Relaxed structures from a DFT study of a free-standing (0001) film of 5 cation layers cut from wurtzite (P63mc) AlN; bare, faces named by its polarization as cut

They can include metastable forms, forms that only their symmetry keeps from distorting, and reference structures, such as a clean host or a free molecule. Many lattices were held, and may come from another functional. Learned potentials proposed many of the starting structures, and made any amorphous part.

A film (5 Al and 5 N atoms), relaxed in r2SCAN+rVV10:
10
Lattice="3.1017 0 0 1.5508 2.6861 0 0 0 22.8" pbc="T T F"
N 1.571 0.901 6.988
Al 3.121 1.797 7.083
Al 1.571 0.902 9.201
N 3.122 1.797 9.215
N 1.57 0.901 11.4
Al 3.121 1.797 11.401
Al 1.571 0.902 13.601
N 3.122 1.797 13.585
Al 3.121 1.797 15.718
N 1.571 0.901 15.812
